Relaxed structures from a DFT study of these cases:
- trichloro(cyclopentadienyl)hafnium adsorbed on β-Si3N4(0001) with 6.0 OH and 6.0 NH per nm²
- the reaction O-H* + HfCpCl3 → O-Hf(C5H5)Cl2* + HCl (HfCpCl3 = trichloro(cyclopentadienyl)hafnium) on β-Si3N4(0001) with 6.0 OH and 6.0 NH per nm²
- the reaction O-H* + HfCpCl3 → O-HfCl3* + CpH (HfCpCl3 = trichloro(cyclopentadienyl)hafnium) on β-Si3N4(0001) with 6.0 OH and 6.0 NH per nm²

They can include metastable forms and reference structures, such as a clean host or a free molecule. Learned potentials proposed many of the starting structures, and made any amorphous part.

A slab (H36N60O9Si45), relaxed in r2SCAN+rVV10 with the first 60 atoms held:
150
Lattice="13.1581 0 0 -6.5791 11.3953 0 0 0 27.5" pbc="T T F"
H 10.907 0.976 6
H 6.859 1.361 6
H 1.971 1.461 6
H 4.328 4.775 6
H 0.28 5.159 6
H 8.55 5.26 6
H -2.251 8.573 6
H 6.859 8.958 6
H 1.971 9.058 6
H 4.546 1.866 6.36
H -0.657 2.727 6.36
H 9.268 3.005 6.359
H -2.033 5.664 6.36
H 5.922 6.525 6.36
H 2.69 6.803 6.359
H 4.546 9.463 6.36
H -0.657 10.323 6.36
H -3.89 10.602 6.359
N 8.772 0 7.197
Si 10.487 0.212 7.197
Si 7.731 1.378 7.197
Si 1.52 2.207 7.197
N -0.203 2.392 7.197
N 4.609 2.426 7.197
N 8.752 2.779 7.197
N 2.193 3.798 7.197
Si 3.908 4.011 7.197
Si 1.152 5.177 7.197
Si 8.099 6.006 7.197
N -1.97 6.225 7.197
N 6.376 6.19 7.197
N 2.173 6.577 7.197
N -4.386 7.597 7.197
Si -2.672 7.809 7.197
Si 7.731 8.975 7.197
Si 1.52 9.804 7.197
N -0.203 9.989 7.197
N 4.609 10.023 7.197
N -4.406 10.375 7.197
N 4.386 0 8.649
N 10.985 1.02 8.649
N 1.97 1.372 8.649
N 6.782 1.406 8.649
Si 5.059 1.591 8.649
Si -1.152 2.42 8.649
Si 9.251 3.586 8.649
N -2.193 3.798 8.649
N 4.406 4.818 8.649
N 0.203 5.205 8.649
N 8.549 5.171 8.649
Si -1.52 5.39 8.649
Si 5.427 6.218 8.649
Si 2.672 7.384 8.649
N 4.386 7.597 8.649
N -2.173 8.617 8.649
N 1.97 8.969 8.649
N 6.782 9.003 8.649
Si 5.059 9.188 8.649
Si -1.152 10.017 8.649
Si -3.908 11.183 8.649
Si 10.496 0.198 10.098
Si 7.741 1.385 10.098
Si 1.51 2.211 10.101
N -0.218 2.394 10.1
N 4.617 2.418 10.1
N 8.764 2.788 10.101
N 2.19 3.802 10.115
Si 3.909 4.004 10.095
Si 1.158 5.192 10.098
Si 8.084 6.008 10.098
N -1.967 6.206 10.099
N 6.358 6.192 10.098
N 2.181 6.594 10.1
N -4.384 7.595 10.115
Si -2.665 7.796 10.1
Si 7.741 8.985 10.098
Si 1.504 9.806 10.096
N -0.22 9.992 10.098
N 4.617 10.007 10.1
N -4.396 10.39 10.103
N 2.197 11.394 10.122
N 10.999 0.996 11.55
N 4.381 4.827 11.535
N 0.217 5.232 11.549
N 8.519 5.17 11.549
N 1.946 8.976 11.548
N 6.798 8.989 11.542
N 4.39 0.004 11.65
N 1.968 1.392 11.555
N 6.802 1.406 11.557
Si 5.075 1.594 11.563
Si -1.156 2.405 11.565
Si 9.245 3.604 11.562
Si -1.506 5.389 11.565
Si 5.411 6.209 11.559
Si 2.666 7.404 11.562
N -2.164 8.591 11.551
Si 5.087 9.181 11.561
Si -1.172 10.003 11.559
Si -3.912 11.202 11.57
N -2.191 3.795 11.667
N 4.383 7.602 11.664
N 4.606 2.498 12.927
N -4.445 10.335 12.932
Si 10.485 0.217 13.013
Si 7.739 1.352 13.001
Si 1.561 2.222 13.014
N -0.15 2.419 12.967
N 8.76 2.728 12.973
Si 3.897 4.035 13.004
Si 1.148 5.169 13.014
Si 8.112 6.015 13.015
N -2.02 6.245 12.965
N 6.406 6.21 12.967
N 2.17 6.548 12.976
Si -2.695 7.832 13.027
Si 7.732 8.958 13.015
Si 1.539 9.813 13.01
N -0.163 10.013 12.959
N 4.579 10.041 12.966
N 2.196 3.817 13.147
N 8.768 7.592 13.146
N 2.207 11.393 13.154
H 9.545 2.628 13.617
H -0.457 3.137 13.622
H -2.487 5.625 13.626
H 2.945 6.446 13.631
H 6.102 6.924 13.629
H 4.133 9.417 13.637
H -0.505 10.7 13.627
H 4.797 2.03 13.804
H -4.034 10.651 13.803
H 11.859 1.393 14.24
H 8.44 4.222 14.212
H -0.573 5.753 14.231
H 1.866 8.041 14.247
O 10.939 1.09 14.318
O 6.72 1.323 14.305
O 2.037 1.36 14.329
O 4.347 4.881 14.329
O 0.165 5.126 14.319
H 5.268 5.179 14.261
O 8.629 5.17 14.314
O -2.201 8.647 14.347
H -1.283 8.942 14.261
O 6.762 8.909 14.329
O 2.047 8.992 14.328
H 6.069 9.584 14.29
H 7.145 1.029 15.116
H 2.278 1.91 15.079

A slab (C5Cl2H40HfN60O9Si45), relaxed in r2SCAN+rVV10 with the first 60 atoms held:
162
Lattice="13.1581 0 0 -6.5791 11.3953 0 0 0 27.5" pbc="T T F"
H 10.907 0.976 6
H 6.859 1.361 6
H 1.971 1.461 6
H 4.328 4.775 6
H 0.28 5.159 6
H 8.55 5.26 6
H -2.251 8.573 6
H 6.859 8.958 6
H 1.971 9.058 6
H 4.546 1.866 6.36
H -0.657 2.727 6.36
H 9.268 3.005 6.359
H -2.033 5.664 6.36
H 5.922 6.525 6.36
H 2.69 6.803 6.359
H 4.546 9.463 6.36
H -0.657 10.323 6.36
H -3.89 10.602 6.359
N 8.772 0 7.197
Si 10.487 0.212 7.197
Si 7.731 1.378 7.197
Si 1.52 2.207 7.197
N -0.203 2.392 7.197
N 4.609 2.426 7.197
N 8.752 2.779 7.197
N 2.193 3.798 7.197
Si 3.908 4.011 7.197
Si 1.152 5.177 7.197
Si 8.099 6.006 7.197
N -1.97 6.225 7.197
N 6.376 6.19 7.197
N 2.173 6.577 7.197
N -4.386 7.597 7.197
Si -2.672 7.809 7.197
Si 7.731 8.975 7.197
Si 1.52 9.804 7.197
N -0.203 9.989 7.197
N 4.609 10.023 7.197
N -4.406 10.375 7.197
N 4.386 0 8.649
N 10.985 1.02 8.649
N 1.97 1.372 8.649
N 6.782 1.406 8.649
Si 5.059 1.591 8.649
Si -1.152 2.42 8.649
Si 9.251 3.586 8.649
N -2.193 3.798 8.649
N 4.406 4.818 8.649
N 0.203 5.205 8.649
N 8.549 5.171 8.649
Si -1.52 5.39 8.649
Si 5.427 6.218 8.649
Si 2.672 7.384 8.649
N 4.386 7.597 8.649
N -2.173 8.617 8.649
N 1.97 8.969 8.649
N 6.782 9.003 8.649
Si 5.059 9.188 8.649
Si -1.152 10.017 8.649
Si -3.908 11.183 8.649
Si 10.495 0.197 10.098
Si 7.738 1.385 10.099
Si 1.509 2.209 10.103
N -0.218 2.393 10.1
N 4.613 2.413 10.102
N 8.762 2.787 10.098
N 2.19 3.8 10.116
Si 3.91 4.002 10.095
Si 1.162 5.193 10.094
Si 8.084 6.008 10.097
N -1.971 6.204 10.097
N 6.359 6.195 10.098
N 2.184 6.595 10.101
N -4.384 7.595 10.112
Si -2.666 7.795 10.098
Si 7.742 8.986 10.098
Si 1.503 9.806 10.097
N -0.221 9.993 10.099
N 4.621 10.008 10.102
N -4.398 10.393 10.104
N 2.195 11.394 10.121
N 10.988 1.001 11.548
N 4.387 4.823 11.535
N 0.214 5.236 11.541
N 8.516 5.165 11.545
N -2.158 8.582 11.55
N 6.806 8.996 11.548
N 1.958 1.387 11.565
N 6.798 1.41 11.557
Si 5.071 1.587 11.565
Si -1.161 2.402 11.562
Si 9.244 3.6 11.558
Si -1.507 5.382 11.557
Si 5.411 6.212 11.557
Si 2.671 7.413 11.561
N 1.944 8.979 11.55
Si 5.092 9.191 11.568
Si -1.169 9.998 11.561
Si -3.917 11.199 11.578
N 10.965 3.793 11.66
N 4.389 7.607 11.664
N -2.193 11.391 11.657
N 4.581 2.482 12.928
Si 10.479 0.22 13.014
Si 7.734 1.356 13.005
Si 1.55 2.233 13.021
N -0.16 2.425 12.968
N 8.76 2.73 12.971
Si 3.893 4.029 12.998
Si 1.149 5.179 12.998
Si 8.108 6.005 13.012
N -2.014 6.228 12.967
N 6.402 6.207 12.97
N 2.171 6.555 12.972
Si -2.691 7.811 13.015
Si 7.739 8.947 13.016
Si 1.541 9.814 13.017
N -0.165 10.011 12.963
N 4.59 10.063 12.954
N -4.425 10.323 12.955
N 2.191 3.828 13.127
N 8.773 7.577 13.123
N 8.779 0.002 13.159
H 9.547 2.621 13.611
H -0.472 3.147 13.617
H -2.499 5.608 13.616
H 2.944 6.455 13.629
H 6.1 6.924 13.63
H -0.516 10.69 13.636
H 4.297 9.449 13.709
H -3.792 10.43 13.742
H 4.766 2.008 13.805
H 11.851 1.388 14.247
H 8.442 4.211 14.201
H 5.27 5.19 14.226
H -0.578 5.756 14.209
O 10.925 1.1 14.321
O 6.712 1.355 14.3
O 4.355 4.872 14.325
O 0.17 5.139 14.312
O 8.624 5.161 14.312
H 1.854 8.045 14.256
O -2.222 8.628 14.34
O 6.784 8.832 14.338
H -1.314 8.956 14.278
O 2.036 8.995 14.339
O 1.981 1.453 14.383
H 6.372 9.645 14.647
H 7.074 0.975 15.105
H 1.779 4.195 15.814
Cl -2.331 11.286 16.19
Hf 2.249 1.143 16.255
H 4.264 3.506 16.529
C 2.048 3.571 16.652
Cl -6.107 11.074 16.768
C 3.359 3.201 17.034
C 1.143 2.945 17.54
H 0.065 3.007 17.498
C 3.263 2.368 18.18
C 1.897 2.208 18.491
H 4.091 1.908 18.697
H 1.49 1.602 19.286

A slab (C5Cl2H40HfN60O9Si45), relaxed in r2SCAN+rVV10 with the first 60 atoms held:
162
Lattice="13.1581 0 0 -6.5791 11.3953 0 0 0 27.5" pbc="T T F"
H 10.907 0.976 6
H 6.859 1.361 6
H 1.971 1.461 6
H 4.328 4.775 6
H 0.28 5.159 6
H 8.55 5.26 6
H -2.251 8.573 6
H 6.859 8.958 6
H 1.971 9.058 6
H 4.546 1.866 6.36
H -0.657 2.727 6.36
H 9.268 3.005 6.359
H -2.033 5.664 6.36
H 5.922 6.525 6.36
H 2.69 6.803 6.359
H 4.546 9.463 6.36
H -0.657 10.323 6.36
H -3.89 10.602 6.359
N 8.772 0 7.197
Si 10.487 0.212 7.197
Si 7.731 1.378 7.197
Si 1.52 2.207 7.197
N -0.203 2.392 7.197
N 4.609 2.426 7.197
N 8.752 2.779 7.197
N 2.193 3.798 7.197
Si 3.908 4.011 7.197
Si 1.152 5.177 7.197
Si 8.099 6.006 7.197
N -1.97 6.225 7.197
N 6.376 6.19 7.197
N 2.173 6.577 7.197
N -4.386 7.597 7.197
Si -2.672 7.809 7.197
Si 7.731 8.975 7.197
Si 1.52 9.804 7.197
N -0.203 9.989 7.197
N 4.609 10.023 7.197
N -4.406 10.375 7.197
N 4.386 0 8.649
N 10.985 1.02 8.649
N 1.97 1.372 8.649
N 6.782 1.406 8.649
Si 5.059 1.591 8.649
Si -1.152 2.42 8.649
Si 9.251 3.586 8.649
N -2.193 3.798 8.649
N 4.406 4.818 8.649
N 0.203 5.205 8.649
N 8.549 5.171 8.649
Si -1.52 5.39 8.649
Si 5.427 6.218 8.649
Si 2.672 7.384 8.649
N 4.386 7.597 8.649
N -2.173 8.617 8.649
N 1.97 8.969 8.649
N 6.782 9.003 8.649
Si 5.059 9.188 8.649
Si -1.152 10.017 8.649
Si -3.908 11.183 8.649
Si 10.491 0.201 10.097
Si 7.738 1.386 10.099
Si 1.509 2.207 10.105
N -0.218 2.393 10.1
N 4.611 2.411 10.102
N 8.761 2.789 10.098
N 2.19 3.799 10.12
Si 3.91 4.001 10.095
Si 1.163 5.194 10.096
Si 8.085 6.008 10.096
N -1.967 6.205 10.098
N 6.36 6.191 10.097
N 2.185 6.595 10.102
N -4.381 7.594 10.112
Si -2.663 7.795 10.097
Si 7.743 8.982 10.098
Si 1.504 9.805 10.1
N -0.22 9.994 10.097
N 4.62 10.012 10.1
N -4.401 10.393 10.105
N 2.192 11.394 10.12
N 10.971 1.017 11.541
N 4.387 4.82 11.537
N 0.22 5.235 11.547
N 8.52 5.167 11.544
N -2.153 8.583 11.548
N 6.805 8.982 11.546
N 1.954 1.383 11.568
N 6.797 1.414 11.556
Si 5.07 1.585 11.565
Si -1.165 2.404 11.558
Si 9.247 3.602 11.556
Si -1.501 5.386 11.559
Si 5.411 6.21 11.556
Si 2.675 7.414 11.563
N 1.944 8.978 11.553
Si 5.089 9.193 11.565
Si -1.165 10 11.56
Si -3.919 11.195 11.58
N -2.191 3.799 11.66
N 4.392 7.604 11.656
N -2.195 11.389 11.656
N 4.575 2.475 12.93
N 4.588 10.08 12.925
Si 10.478 0.223 13.01
Si 7.736 1.362 13.003
Si 1.545 2.227 13.024
N -0.163 2.428 12.966
N 8.762 2.736 12.969
Si 3.894 4.024 12.999
Si 1.156 5.178 13.005
Si 8.113 6.006 13.01
N -2.006 6.232 12.972
N 6.407 6.205 12.967
N 2.181 6.549 12.972
Si -2.685 7.814 13.012
Si 7.734 8.94 13.008
Si 1.549 9.815 13.024
N -0.16 10.019 12.959
N -4.418 10.311 12.959
N 2.192 3.82 13.147
N 8.782 7.577 13.122
N 8.777 0.009 13.16
H 9.549 2.623 13.608
H -0.477 3.154 13.609
H -2.5 5.612 13.614
H 2.95 6.467 13.636
H 6.099 6.912 13.635
H -0.511 10.698 13.631
H -3.744 10.378 13.716
H 4.799 2.018 13.807
H 4.618 9.546 13.784
H 11.86 1.39 14.217
H 8.447 4.214 14.201
H 5.289 5.177 14.213
H -0.585 5.764 14.188
O 10.938 1.096 14.318
O 6.715 1.374 14.297
O 4.372 4.866 14.322
O 0.165 5.152 14.311
O 8.627 5.164 14.313
H 1.833 8.049 14.273
O -2.229 8.644 14.337
O 6.699 8.84 14.273
H -1.318 8.97 14.283
O 1.956 1.423 14.383
O 2.009 8.998 14.356
H 6.878 9.395 15.046
H 7.068 0.985 15.102
H 0.874 3.876 16.035
Cl 4.388 0.051 16.169
Hf 2.268 1.084 16.238
H 3.538 3.916 16.243
C 1.452 3.347 16.78
Cl -5.836 10.739 16.779
C 2.866 3.373 16.894
C 0.95 2.5 17.795
H -0.087 2.247 17.958
C 3.229 2.557 17.996
H 4.235 2.359 18.33
C 2.049 2.013 18.549
H 1.99 1.322 19.376

A slab (Cl3H35HfN60O9Si45), relaxed in r2SCAN+rVV10 with the first 60 atoms held:
153
Lattice="13.1581 0 0 -6.5791 11.3953 0 0 0 27.5" pbc="T T F"
H 10.907 0.976 6
H 6.859 1.361 6
H 1.971 1.461 6
H 4.328 4.775 6
H 0.28 5.159 6
H 8.55 5.26 6
H -2.251 8.573 6
H 6.859 8.958 6
H 1.971 9.058 6
H 4.546 1.866 6.36
H -0.657 2.727 6.36
H 9.269 3.005 6.359
H -2.033 5.664 6.36
H 5.922 6.525 6.36
H 2.689 6.803 6.359
H 4.546 9.463 6.36
H -0.657 10.323 6.36
H -3.89 10.602 6.359
N 8.772 0 7.197
Si 10.487 0.212 7.197
Si 7.731 1.379 7.197
Si 1.52 2.207 7.197
N -0.203 2.392 7.197
N 4.609 2.426 7.197
N 8.752 2.779 7.197
N 2.193 3.798 7.197
Si 3.908 4.011 7.197
Si 1.152 5.177 7.197
Si 8.099 6.006 7.197
N -1.97 6.225 7.197
N 6.376 6.191 7.197
N 2.173 6.577 7.197
N -4.386 7.597 7.197
Si -2.672 7.809 7.197
Si 7.731 8.975 7.197
Si 1.52 9.804 7.197
N -0.203 9.989 7.197
N 4.609 10.023 7.197
N -4.406 10.375 7.197
N 4.386 0 8.649
N 10.985 1.02 8.649
N 1.97 1.372 8.649
N 6.783 1.406 8.649
Si 5.059 1.591 8.649
Si -1.152 2.42 8.649
Si 9.251 3.586 8.649
N -2.193 3.799 8.649
N 4.406 4.818 8.649
N 0.203 5.205 8.649
N 8.549 5.171 8.649
Si -1.52 5.389 8.649
Si 5.427 6.218 8.649
Si 2.672 7.384 8.649
N 4.386 7.597 8.649
N -2.173 8.617 8.649
N 1.97 8.969 8.649
N 6.782 9.003 8.649
Si 5.059 9.188 8.649
Si -1.152 10.017 8.649
Si -3.908 11.183 8.649
N 8.773 -0.001 10.119
Si 10.492 0.196 10.096
Si 7.744 1.392 10.097
Si 1.51 2.211 10.094
N -0.216 2.393 10.099
N 4.616 2.411 10.099
N 8.77 2.791 10.101
N 2.195 3.799 10.121
Si 3.916 3.999 10.095
Si 1.159 5.187 10.099
Si 8.085 6.006 10.101
N -1.962 6.212 10.1
N 6.358 6.193 10.098
N 2.182 6.589 10.101
N 8.77 7.595 10.113
Si -2.669 7.8 10.099
Si 7.738 8.984 10.097
Si 1.501 9.806 10.098
N -0.223 9.996 10.101
N 4.61 10.004 10.098
N -4.401 10.393 10.099
N 10.998 0.993 11.548
N 6.804 1.424 11.549
N 4.414 4.8 11.544
N -2.194 8.617 11.539
N 1.941 8.973 11.548
N 6.791 9.005 11.54
N 1.961 1.384 11.551
Si 5.086 1.587 11.558
Si -1.167 2.405 11.556
Si 9.25 3.609 11.567
N 0.22 5.206 11.556
N 8.523 5.172 11.551
Si -1.506 5.399 11.57
Si 5.421 6.208 11.564
Si 2.662 7.405 11.563
Si 5.077 9.181 11.561
Si -1.173 10.002 11.564
Si -3.916 11.191 11.568
N 4.384 0.008 11.669
N -2.185 3.799 11.663
N 4.381 7.594 11.665
N -1.994 6.295 12.928
N -4.443 10.33 12.94
Si 10.47 0.218 13.013
Si 7.737 1.358 13.015
Si 1.54 2.224 12.988
N -0.163 2.412 12.971
N 4.584 2.461 12.956
N 8.759 2.732 12.968
Si 3.901 4.029 13.005
Si 1.147 5.165 13.007
Si 8.129 6.01 13.029
N 6.414 6.209 12.969
N 2.172 6.536 12.976
Si -2.701 7.837 13.016
Si 7.719 8.952 13.012
Si 1.532 9.814 13.015
N -0.167 10.013 12.962
N 4.565 10.039 12.963
N 2.2 3.805 13.145
N 8.761 7.599 13.141
N 2.195 11.392 13.143
H 9.52 2.658 13.643
H -0.474 3.152 13.6
H 2.952 6.44 13.626
H 6.117 6.931 13.627
H 4.114 9.418 13.634
H -0.494 10.69 13.65
H 4.23 1.832 13.669
H -3.816 10.418 13.733
H -1.978 5.77 13.794
H 11.851 1.418 14.191
H 1.849 8.037 14.241
O 10.944 1.087 14.313
O 6.779 1.307 14.338
O 2.019 1.411 14.342
H 8.422 4.235 14.269
O 4.339 4.889 14.324
O 0.121 5.118 14.293
H 5.254 5.213 14.252
O 8.603 5.183 14.347
O -2.252 8.686 14.337
H -1.316 8.926 14.313
O 6.736 8.895 14.316
O 2.052 8.983 14.321
H 6.039 9.566 14.276
H 6.113 2.006 14.365
H 0.498 4.777 15.114
Hf 2.145 1.425 16.23
Cl 4.362 1.896 16.702
Cl 0.691 3.1 16.955
Cl -5.042 10.733 16.986

A slab (Cl3H35HfN60O9Si45), relaxed in r2SCAN+rVV10 with the first 60 atoms held:
153
Lattice="13.1581 0 0 -6.5791 11.3953 0 0 0 27.5" pbc="T T F"
H 10.907 0.976 6
H 6.859 1.361 6
H 1.971 1.461 6
H 4.328 4.775 6
H 0.28 5.159 6
H 8.55 5.26 6
H -2.251 8.573 6
H 6.859 8.958 6
H 1.971 9.058 6
H 4.546 1.866 6.36
H -0.657 2.727 6.36
H 9.268 3.005 6.359
H -2.033 5.664 6.36
H 5.922 6.525 6.36
H 2.69 6.803 6.359
H 4.546 9.463 6.36
H -0.657 10.323 6.36
H -3.89 10.602 6.359
N 8.772 0 7.197
Si 10.487 0.212 7.197
Si 7.731 1.378 7.197
Si 1.52 2.207 7.197
N -0.203 2.392 7.197
N 4.609 2.426 7.197
N 8.752 2.779 7.197
N 2.193 3.798 7.197
Si 3.908 4.011 7.197
Si 1.152 5.177 7.197
Si 8.099 6.006 7.197
N -1.97 6.225 7.197
N 6.376 6.19 7.197
N 2.173 6.577 7.197
N -4.386 7.597 7.197
Si -2.672 7.809 7.197
Si 7.731 8.975 7.197
Si 1.52 9.804 7.197
N -0.203 9.989 7.197
N 4.609 10.023 7.197
N -4.406 10.375 7.197
N 4.386 0 8.649
N 10.985 1.02 8.649
N 1.97 1.372 8.649
N 6.782 1.406 8.649
Si 5.059 1.591 8.649
Si -1.152 2.42 8.649
Si 9.251 3.586 8.649
N -2.193 3.798 8.649
N 4.406 4.818 8.649
N 0.203 5.205 8.649
N 8.549 5.171 8.649
Si -1.52 5.39 8.649
Si 5.427 6.218 8.649
Si 2.672 7.384 8.649
N 4.386 7.597 8.649
N -2.173 8.617 8.649
N 1.97 8.969 8.649
N 6.782 9.003 8.649
Si 5.059 9.188 8.649
Si -1.152 10.017 8.649
Si -3.908 11.183 8.649
N 8.773 -0.001 10.118
Si 10.492 0.198 10.098
Si 7.741 1.389 10.098
Si 1.508 2.211 10.097
N -0.219 2.395 10.102
N 4.614 2.411 10.099
N 8.767 2.789 10.1
N 2.192 3.801 10.119
Si 3.913 3.999 10.096
Si 1.159 5.191 10.098
Si 8.084 6.008 10.099
N -1.967 6.206 10.099
N 6.358 6.193 10.099
N 2.185 6.591 10.1
N -4.385 7.596 10.118
Si -2.665 7.797 10.1
Si 7.739 8.985 10.097
Si 1.502 9.806 10.098
N -0.223 9.996 10.102
N 4.613 10.006 10.099
N -4.398 10.391 10.1
N 10.996 0.995 11.549
N 6.8 1.424 11.549
N 4.41 4.801 11.543
N 0.216 5.228 11.548
N 8.521 5.171 11.549
N 1.941 8.974 11.548
N 6.794 9.001 11.54
N 1.958 1.384 11.553
Si 5.08 1.588 11.561
Si -1.165 2.403 11.565
Si 9.243 3.603 11.564
Si -1.506 5.389 11.566
Si 5.415 6.207 11.562
Si 2.663 7.406 11.563
N -2.164 8.592 11.551
Si 5.079 9.182 11.562
Si -1.169 10.003 11.568
Si -3.918 11.194 11.57
N 4.383 0.004 11.669
N -2.192 3.797 11.668
N 4.383 7.597 11.664
N -4.436 10.32 12.937
Si 10.469 0.22 13.015
Si 7.73 1.356 13.015
Si 1.538 2.226 12.997
N -0.164 2.415 12.977
N 4.578 2.466 12.954
N 8.753 2.733 12.971
Si 3.889 4.033 13.007
Si 1.146 5.168 13.012
Si 8.114 6.01 13.018
N -2.017 6.248 12.968
N 6.408 6.208 12.971
N 2.173 6.539 12.971
Si -2.698 7.829 13.022
Si 7.723 8.948 13.011
Si 1.536 9.814 13.015
N -0.166 10.015 12.969
N 4.569 10.043 12.965
N 8.772 -0.001 13.137
N 2.19 3.809 13.136
N 8.765 7.589 13.142
H 9.522 2.64 13.635
H -0.466 3.139 13.631
H -2.479 5.628 13.634
H 2.94 6.449 13.636
H 6.109 6.927 13.63
H 4.119 9.421 13.636
H -0.483 10.707 13.647
H 4.223 1.842 13.671
H -3.836 10.434 13.746
H 8.451 4.23 14.247
O 10.919 1.092 14.321
O 6.773 1.297 14.338
O 2.033 1.404 14.331
H 11.832 1.411 14.251
O 4.329 4.9 14.318
O 0.172 5.112 14.321
H 5.248 5.209 14.259
O 8.638 5.179 14.321
H -0.559 5.75 14.264
H 1.865 8.044 14.262
O -2.233 8.671 14.337
O 6.739 8.884 14.313
H -1.311 8.965 14.28
O 2.062 8.992 14.323
H 6.04 9.554 14.276
H 6.117 2.003 14.392
Hf 2.157 1.292 16.224
Cl 4.204 2.246 16.749
Cl -4.419 10.439 16.735
Cl 0.322 2.406 17.083

A slab (C5Cl3H41HfN60O9Si45), relaxed in r2SCAN+rVV10 with the first 60 atoms held:
164
Lattice="13.1581 0 0 -6.5791 11.3953 0 0 0 27.5" pbc="T T F"
H 10.907 0.976 6
H 6.859 1.361 6
H 1.971 1.461 6
H 4.328 4.775 6
H 0.28 5.159 6
H 8.55 5.26 6
H -2.251 8.573 6
H 6.859 8.958 6
H 1.971 9.058 6
H 4.546 1.866 6.36
H -0.657 2.727 6.36
H 9.269 3.005 6.359
H -2.033 5.664 6.36
H 5.922 6.525 6.36
H 2.689 6.803 6.359
H 4.546 9.463 6.36
H -0.657 10.323 6.36
H -3.89 10.602 6.359
N 8.772 0 7.197
Si 10.487 0.212 7.197
Si 7.731 1.379 7.197
Si 1.52 2.207 7.197
N -0.203 2.392 7.197
N 4.609 2.426 7.197
N 8.752 2.779 7.197
N 2.193 3.798 7.197
Si 3.908 4.011 7.197
Si 1.152 5.177 7.197
Si 8.099 6.006 7.197
N -1.97 6.225 7.197
N 6.376 6.191 7.197
N 2.173 6.577 7.197
N -4.386 7.597 7.197
Si -2.672 7.809 7.197
Si 7.731 8.975 7.197
Si 1.52 9.804 7.197
N -0.203 9.989 7.197
N 4.609 10.023 7.197
N -4.406 10.375 7.197
N 4.386 0 8.649
N 10.985 1.02 8.649
N 1.97 1.372 8.649
N 6.783 1.406 8.649
Si 5.059 1.591 8.649
Si -1.152 2.42 8.649
Si 9.251 3.586 8.649
N -2.193 3.799 8.649
N 4.406 4.818 8.649
N 0.203 5.205 8.649
N 8.549 5.171 8.649
Si -1.52 5.389 8.649
Si 5.427 6.218 8.649
Si 2.672 7.384 8.649
N 4.386 7.597 8.649
N -2.173 8.617 8.649
N 1.97 8.969 8.649
N 6.782 9.003 8.649
Si 5.059 9.188 8.649
Si -1.152 10.017 8.649
Si -3.908 11.183 8.649
N 8.768 0.004 10.12
Si 10.491 0.2 10.1
Si 7.741 1.393 10.107
Si 1.501 2.211 10.091
N -0.223 2.391 10.104
N 4.603 2.41 10.108
N 8.755 2.796 10.105
N 2.193 3.797 10.112
Si 3.906 4.01 10.098
Si 1.155 5.186 10.093
Si 8.093 6.011 10.096
N -1.963 6.211 10.098
N 6.364 6.187 10.1
N 2.192 6.578 10.096
N -4.385 7.602 10.102
Si -2.668 7.797 10.097
Si 7.739 8.985 10.096
Si 1.514 9.806 10.099
N -0.216 9.996 10.098
N 4.613 10.009 10.096
N -4.39 10.387 10.097
N 10.986 1 11.547
N 1.97 1.38 11.538
Si 5.088 1.551 11.521
N 0.205 5.183 11.53
N 8.563 5.198 11.536
N -2.166 8.602 11.543
N 1.982 8.972 11.537
N 6.8 9.034 11.543
N 6.786 1.421 11.568
Si -1.182 2.408 11.566
Si 9.226 3.605 11.581
N 4.412 4.806 11.551
Si -1.51 5.385 11.564
Si 5.443 6.211 11.58
Si 2.683 7.389 11.559
Si 5.08 9.19 11.563
Si -1.145 9.987 11.568
Si -3.917 11.188 11.559
N 10.953 3.8 11.673
N 4.404 7.596 11.658
N -2.192 11.389 11.681
N 2.181 6.479 12.91
N -0.133 9.975 12.946
Si 10.462 0.237 13.021
Si 1.512 2.204 12.992
N -0.179 2.393 12.971
N 4.592 2.469 13.032
N 8.697 2.729 12.95
Si 3.833 4.145 13.026
Si 1.135 5.15 12.993
Si 8.155 6.023 13.01
N 6.456 6.167 12.96
N -1.977 6.265 12.975
Si -2.674 7.832 13.015
Si 7.725 8.951 13.011
Si 1.567 9.793 13
N 4.579 10.059 12.962
N -4.409 10.342 12.974
Si 7.712 1.345 13.06
N 2.177 3.775 13.099
N -4.37 7.62 13.089
N 2.188 11.39 13.134
H 3.97 1.854 13.58
H 5.453 2.466 13.615
H -2.435 5.65 13.65
H 4.13 9.433 13.629
H -3.622 10.213 13.612
H -0.493 3.08 13.655
H -0.481 10.559 13.702
H 9.269 2.916 13.767
H 6.037 6.636 13.758
H 2.465 6.894 13.792
H 1.925 0.419 14.168
O 2.183 8.89 14.226
O 6.693 1.346 14.329
H 11.826 1.338 14.347
O 2.106 1.374 14.271
O 0.198 5.103 14.323
O 8.819 5.254 14.279
H -0.517 5.757 14.287
O -2.293 8.712 14.34
O 6.769 8.925 14.328
H 6.038 9.559 14.262
O 10.899 1.068 14.351
O 4.293 4.881 14.379
H -1.362 8.891 14.52
H 5.142 4.661 14.812
H 8.249 4.678 14.824
H 1.926 9.25 15.093
H 3.641 2.664 15.894
Cl 6.75 3.869 15.926
H -2.871 11.354 15.924
Cl 0.352 10.294 16.163
Hf 6.486 1.355 16.363
C 4.106 2.038 16.64
C 4.126 0.625 16.664
Cl 8.429 1.542 17.672
C 4.796 0.219 17.845
C 4.769 2.499 17.806
H 4.942 3.53 18.064
H -1.585 10.597 18.137
C 5.185 1.376 18.551
H 5.743 1.399 19.473
